Relaxed structures: Fm-3m NaCl(100) on Pm-3m PbTiO3(100)

1 cell of NaCl(100) on 1 of PbTiO3(100), with [01-1] along [010]; the film is strained by +0.1% and +0.1% in the plane and +0.2% along its normal. The learned potential PET-MAD placed the film on the substrate, for up to three pairs of terminations. DFT then relaxed up to 6 Å on each side of the interface, with the rest of the substrate held and the rest of the film rigid, and the same atoms of each slab alone.

The strained slab of Fm-3m NaCl(100) alone (7 Cl and 7 Na atoms), relaxed in r2SCAN+rVV10:
14
Lattice="3.9296 0 0 0 3.9296 0 0 0 30.24" pbc="T T F"
Cl 1.967 1.983 6.725
Na 0.002 0.019 6.83
Na 1.965 1.984 9.542
Cl 0 0.019 9.572
Na 0 0.021 12.339
Cl 1.965 1.986 12.339
Cl 0 0.021 15.121
Na 1.965 1.986 15.121
Na 0 0.021 17.902
Cl 1.965 1.986 17.902
Cl 0.003 0.021 20.67
Na 1.976 1.991 20.701
Na 0.003 0.02 23.409
Cl 1.968 1.983 23.515

The interface (7 Cl, 7 Na, 15 O, 5 Pb and 5 Ti atoms), relaxed in r2SCAN+rVV10:
39
Lattice="3.9296 0 0 0 3.9296 0 0 0 50.4" pbc="T T F"
O 2.028 0.051 6.59
O 0.057 2.022 6.586
Ti 1.885 1.895 6.73
Pb 3.807 3.829 8.422
O 2.018 2.011 8.555
O 2.021 0.035 10.555
Ti 1.895 1.903 10.575
O 0.043 2.012 10.553
Pb 0 0 12.495
O 1.965 1.965 12.495
O 1.965 0 14.46
O 0 1.965 14.46
Ti 1.965 1.965 14.46
Pb 0 0 16.425
O 1.965 1.965 16.425
O 1.965 0 18.39
O 0 1.965 18.39
Ti 1.965 1.965 18.39
Pb 0.14 0.115 20.305
O 1.903 1.913 20.348
O 3.894 1.896 22.329
O 1.888 3.899 22.329
Ti 2.047 2.036 22.373
Pb 0.215 0.185 24.142
O 1.866 1.882 24.284
Na 2.08 2.062 26.862
Cl 0.125 0.105 27.153
Cl 2.092 2.072 29.823
Na 0.127 0.107 29.887
Cl 0.127 0.107 32.637
Na 2.092 2.072 32.637
Na 0.127 0.107 35.419
Cl 2.092 2.072 35.419
Cl 0.127 0.107 38.2
Na 2.092 2.072 38.2
Na 0.138 0.112 40.999
Cl 2.095 2.071 40.968
Na 2.095 2.071 43.708
Cl 0.13 0.105 43.813
